Relaxed crystal structures

CoP3 (Im-3), relaxed in HSE06:
{"group": "Im-3", "cell": {"a": 7.656}, "sites": [["Co", "8c", 0.25, 0.25, 0.25], ["P", "24g", 0, 0.3492, 0.1453]]}

LaCo4Ge3P9 (R3), relaxed in r2SCAN:
{"group": "R3", "cell": {"a": 11.206, "c": 6.864}, "sites": [["La", "3a", 0, 0, 0], ["Co", "3a", 0, 0, 0.5008], ["Co", "9b", 0.3371, 0.16, 0.1533], ["P", "9b", 0.1709, 0.9878, 0.3319], ["P", "9b", 0.8326, 0.013, 0.666], ["Ge", "9b", 0.0663, 0.7783, 0.1277], ["P", "9b", 0.9303, 0.2169, 0.8563]]}

BaCo4Si2P10 (C2/m), relaxed in r2SCAN:
{"group": "I2/m", "cell": {"a": 7.833, "b": 7.937, "c": 7.877, "beta": 89.81}, "sites": [["Ba", "2a", 0, 0, 0], ["Co", "4e", 0.25, 0.25, 0.25], ["Co", "4f", 0.25, 0.25, 0.75], ["Si", "4i", 0.1503, 0, 0.3601], ["P", "4i", 0.8488, 0, 0.3499], ["P", "8j", 0.0032, 0.3545, 0.15], ["P", "8j", 0.3541, 0.1541, 0.0031]]}

Co3NiSiP7 (P1), relaxed in r2SCAN:
{"group": "P1", "cell": {"a": 5.566, "b": 5.567, "c": 5.629, "alpha": 90.41, "beta": 115.48, "gamma": 89.56}, "sites": [["Co", "1a", 0.2279, 0.0018, 0.2122], ["Co", "1a", 0.767, 0.5031, 0.2736], ["Co", "1a", 0.2204, 0.5074, 0.6988], ["Ni", "1a", 0.755, 0.9975, 0.7735], ["Si", "1a", 0.1621, 0.1375, 0.8121], ["P", "1a", 0.8339, 0.6222, 0.6689], ["P", "1a", 0.844, 0.8728, 0.1761], ["P", "1a", 0.1587, 0.372, 0.3106], ["P", "1a", 0.3342, 0.6281, 0.1225], ["P", "1a", 0.6546, 0.1279, 0.3493], ["P", "1a", 0.6427, 0.3785, 0.8528], ["P", "1a", 0.3274, 0.8721, 0.6199]]}
